Relaxed surfaces of Sc3Co2Ge3 (Cmcm)

Miller indices refer to the conventional cell with roughly a = 4.0 Å, b = 9.9 Å, c = 13.0 Å. A slab's termination, or an adsorbate's site, needn't be the most stable one. Unless it was free, the lattice is the bulk crystal's, which may come from another functional.

A (010) slab (12 Co, 18 Ge and 18 Sc atoms), relaxed in PBEsol with the first 16 atoms held:
48
Lattice="3.9924 0 0 0 13.0997 0 0 0 27.9945" pbc="T T F"
Sc 1.996 1.448 12.33
Sc 1.996 5.102 12.33
Ge 0 7.068 12.764
Ge 0 12.581 12.764
Sc 0 9.825 12.995
Ge 0 3.275 13.052
Co 1.996 7.834 13.598
Co 1.996 11.815 13.598
Co 0 1.285 14.396
Co 0 5.265 14.396
Ge 1.996 9.825 14.943
Sc 1.996 3.275 15
Ge 1.996 0.518 15.23
Ge 1.996 6.031 15.23
Sc 0 7.998 15.665
Sc 0 11.652 15.665
Sc 0 1.37 7.636
Sc 0 5.18 7.636
Ge 1.996 7.075 7.859
Ge 1.996 12.575 7.859
Ge 1.996 3.275 8.119
Sc 1.996 9.825 8.145
Co 0 7.833 8.727
Co 0 11.816 8.727
Co 1.996 1.322 9.524
Co 1.996 5.228 9.524
Sc 0 3.275 10.128
Ge 0 9.825 10.055
Ge 0 0.512 10.363
Ge 0 6.038 10.363
Sc 1.996 7.996 10.767
Sc 1.996 11.654 10.767
Sc 0 1.446 17.228
Sc 0 5.104 17.228
Ge 1.996 7.062 17.632
Ge 1.996 12.588 17.632
Ge 1.996 3.275 17.939
Sc 1.996 9.825 17.867
Co 0 7.872 18.471
Co 0 11.778 18.471
Co 1.996 1.283 19.268
Co 1.996 5.267 19.268
Sc 0 3.275 19.85
Ge 0 9.825 19.875
Ge 0 0.525 20.136
Ge 0 6.025 20.136
Sc 1.996 7.92 20.359
Sc 1.996 11.73 20.359

A (041) slab (20 Co, 30 Ge and 30 Sc atoms), relaxed in PBEsol with the first 33 atoms held:
80
Lattice="3.9924 0 0 1.9962 26.65 0 0 0 28.3968" pbc="T T F"
Ge 1.996 4.387 11.835
Ge 3.992 14.954 12.083
Ge 1.996 0.605 12.247
Ge 3.992 11.172 12.495
Co 1.996 6.59 12.793
Sc 1.996 13.1 12.87
Sc 3.992 24.587 12.978
Co 0 0.004 13.207
Sc 1.996 19.822 13.19
Ge 3.992 21.835 13.257
Co 1.996 2.676 13.522
Ge 3.992 7.496 13.472
Sc 1.996 9.508 13.539
Sc 3.992 4.744 13.751
Sc 1.996 16.23 13.859
Co 1.996 22.741 13.936
Ge 3.992 18.159 14.234
Ge 3.992 2.076 14.482
Ge 3.992 14.377 14.646
Ge 1.996 24.944 14.894
Co 3.992 20.361 15.191
Sc 1.996 0.222 15.269
Sc 3.992 11.709 15.377
Sc 1.996 6.944 15.589
Co 1.996 13.776 15.606
Ge 3.992 8.957 15.656
Co 3.992 16.448 15.92
Ge 1.996 21.267 15.871
Sc 3.992 23.28 15.938
Sc 1.996 18.515 16.149
Sc 1.996 3.352 16.258
Co 1.996 9.863 16.335
Ge 3.992 5.28 16.633
Ge 1.996 25.941 7.392
Sc 1.996 23.415 8.191
Ge 1.996 20.741 8.484
Co 3.992 25.934 8.511
Sc 3.992 18.885 8.584
Co 3.992 1.027 8.803
Co 3.992 21.774 9.115
Sc 3.992 15.187 9.157
Ge 1.996 17.114 9.434
Ge 1.996 13.309 9.604
Ge 1.996 1.433 9.675
Ge 3.992 24.017 10
Co 1.996 19.279 10.512
Sc 1.996 25.958 10.452
Sc 1.996 10.78 10.629
Ge 1.996 8.054 10.81
Co 3.992 13.014 10.796
Sc 3.992 6.162 10.941
Co 1.996 15.228 11
Ge 3.992 20.342 11.066
Sc 1.996 22.338 11.112
Sc 3.992 17.593 11.367
Sc 3.992 2.46 11.454
Co 3.992 8.964 11.548
Ge 3.992 1.426 16.972
Ge 1.996 15.846 17.049
Ge 1.996 12.056 17.321
Sc 3.992 13.967 17.485
Co 3.992 7.485 17.588
Sc 1.996 25.475 17.75
Sc 3.992 20.754 17.998
Co 1.996 1.225 18.094
Ge 1.996 22.727 18.08
Sc 3.992 10.299 18.184
Co 3.992 3.382 18.274
Ge 1.996 8.405 18.322
Sc 3.992 17.235 18.419
Sc 1.996 5.678 18.493
Co 3.992 23.82 18.591
Ge 1.996 19.001 19.09
Ge 1.996 3.137 19.476
Ge 3.992 25.982 19.672
Sc 3.992 1.254 19.93
Co 1.996 21.248 20.046
Sc 1.996 24.203 20.525
Ge 3.992 22.358 20.62
Sc 3.992 19.72 20.818

A (170) slab (32 Co, 48 Ge and 48 Sc atoms), relaxed in PBEsol:
128
Lattice="13.0997 0 0 0 14.801 0 0 0 25.7839" pbc="T T F"
Ge 0.541 14.621 7.606
Ge 6.009 14.621 7.606
Sc 3.275 14.55 7.819
Sc 7.955 1.729 7.877
Sc 11.694 1.729 7.877
Ge 9.825 14.503 7.926
Co 1.111 12.511 8.08
Co 5.439 12.511 8.08
Ge 3.275 11.786 8.531
Ge 0.507 3.579 8.56
Ge 6.042 3.579 8.56
Co 7.781 13.741 8.882
Co 11.869 13.741 8.882
Co 1.257 1.468 9.043
Co 5.293 1.468 9.043
Sc 3.275 3.334 9.026
Ge 9.825 3.38 9.006
Sc 1.449 9.81 9.045
Sc 5.101 9.81 9.045
Sc 9.825 12.081 9.036
Sc 7.957 5.408 9.123
Sc 11.693 5.408 9.123
Ge 7.213 11.484 9.089
Ge 12.437 11.484 9.089
Ge 0.557 7.233 9.702
Ge 5.993 7.233 9.702
Co 7.734 2.83 10.235
Co 11.915 2.83 10.235
Sc 1.475 13.405 10.205
Sc 5.075 13.405 10.205
Ge 3.275 0.832 10.256
Co 1.149 5.038 10.254
Co 5.401 5.038 10.254
Sc 3.275 7.013 10.31
Ge 7.088 0.622 10.417
Ge 12.561 0.622 10.417
Sc 9.825 0.967 10.371
Ge 9.825 7.046 10.411
Sc 7.988 9.128 10.406
Sc 11.661 9.128 10.406
Co 7.613 6.659 11.441
Co 12.036 6.659 11.441
Co 1.286 8.646 11.427
Co 5.264 8.646 11.427
Sc 1.434 2.446 11.521
Sc 5.116 2.446 11.521
Ge 3.275 4.547 11.471
Sc 9.825 4.47 11.525
Ge 0.478 10.852 11.469
Ge 6.072 10.852 11.469
Sc 3.275 10.794 11.601
Ge 9.825 10.859 11.644
Sc 7.996 12.953 11.63
Sc 11.653 12.953 11.63
Ge 7.123 4.427 11.788
Ge 12.527 4.427 11.788
Ge 0.513 14.65 12.74
Ge 6.037 14.65 12.74
Sc 1.436 6.191 12.799
Sc 5.114 6.191 12.799
Ge 3.275 8.296 12.787
Co 1.361 12.502 12.796
Co 5.188 12.502 12.796
Sc 9.825 8.357 12.872
Sc 3.275 14.534 12.912
Sc 7.985 1.899 12.985
Sc 11.664 1.899 12.985
Ge 7.063 8.24 13.044
Ge 12.587 8.24 13.044
Co 7.911 10.388 12.988
Co 11.738 10.388 12.988
Ge 9.825 14.595 12.997
Ge 0.573 3.663 13.995
Ge 5.977 3.663 13.995
Ge 3.275 12.031 14.14
Sc 1.447 9.937 14.154
Sc 5.103 9.937 14.154
Sc 9.825 12.096 14.183
Co 1.063 1.431 14.343
Co 5.486 1.431 14.343
Ge 9.825 3.542 14.313
Sc 3.275 3.62 14.259
Sc 7.984 5.644 14.263
Sc 11.666 5.644 14.263
Ge 7.028 12.039 14.315
Ge 12.622 12.039 14.315
Co 7.835 14.245 14.357
Co 11.814 14.245 14.357
Ge 3.275 1.043 15.373
Sc 3.275 7.122 15.413
Ge 0.538 7.467 15.367
Ge 6.012 7.467 15.367
Sc 1.438 13.762 15.378
Sc 5.111 13.762 15.378
Sc 9.825 1.076 15.474
Co 7.698 3.052 15.529
Co 11.951 3.052 15.529
Co 1.185 5.26 15.549
Co 5.365 5.26 15.549
Ge 9.825 7.257 15.528
Sc 8.025 9.486 15.579
Sc 11.625 9.486 15.579
Ge 7.106 0.857 16.082
Ge 12.543 0.857 16.082
Sc 1.407 2.681 16.66
Sc 5.143 2.681 16.66
Co 7.807 6.622 16.741
Co 11.843 6.622 16.741
Sc 3.275 10.81 16.748
Ge 0.663 11.407 16.695
Ge 5.887 11.407 16.695
Sc 7.999 13.08 16.739
Sc 11.651 13.08 16.739
Ge 3.275 4.71 16.778
Sc 9.825 4.756 16.758
Co 1.231 9.149 16.902
Co 5.319 9.149 16.902
Ge 7.057 4.511 17.224
Ge 12.592 4.511 17.224
Ge 9.825 11.104 17.253
Co 7.661 10.379 17.704
Co 11.988 10.379 17.704
Sc 1.405 6.36 17.907
Sc 5.145 6.36 17.907
Ge 3.275 8.388 17.858
Sc 9.825 8.34 17.965
Ge 7.091 8.27 18.178
Ge 12.559 8.27 18.178

A (021) slab (12 Co, 18 Ge and 18 Sc atoms), relaxed in PBEsol with the first 22 atoms held:
48
Lattice="3.9924 0 0 1.9962 13.9791 0 0 0 29.3896" pbc="T T F"
Sc 1.996 10.632 11.768
Ge 1.996 1.639 12.023
Ge 3.992 8.638 12.047
Sc 3.992 5.974 12.794
Co 1.996 3.898 12.923
Co 3.992 1.212 13.072
Sc 3.992 13.115 13.201
Ge 3.992 10.452 13.947
Ge 3.992 3.472 13.972
Sc 1.996 8.458 14.227
Co 1.996 11.461 14.461
Ge 1.996 13.796 15.027
Sc 1.996 1.78 15.065
Sc 1.996 5.034 15.502
Ge 3.992 6.998 15.541
Co 3.992 9.332 16.106
Sc 3.992 12.336 16.341
Ge 3.992 3.343 16.596
Ge 1.996 10.341 16.62
Sc 1.996 7.678 17.367
Co 3.992 5.602 17.496
Co 1.996 2.916 17.645
Ge 1.996 13.534 7.445
Co 3.992 1.494 8.557
Co 3.992 13.698 8.556
Sc 1.996 11.202 8.682
Ge 1.996 2.026 9.352
Ge 1.996 8.622 9.368
Sc 3.992 6.823 9.782
Co 3.992 9.714 9.883
Ge 3.992 12.072 10.365
Sc 3.992 0.075 10.476
Sc 3.992 3.325 10.927
Ge 1.996 5.267 10.974
Co 1.996 7.583 11.59
Sc 3.992 0.816 17.741
Ge 1.996 12.124 18.539
Ge 1.996 5.187 18.694
Sc 3.992 10.174 18.807
Co 3.992 13.215 18.904
Sc 3.992 3.42 19.459
Ge 1.996 1.521 19.609
Sc 3.992 6.776 19.812
Ge 1.996 8.623 20.175
Co 1.996 10.987 20.739
Sc 1.996 13.941 20.75
Ge 3.992 12.163 21.154
Sc 3.992 9.598 21.763
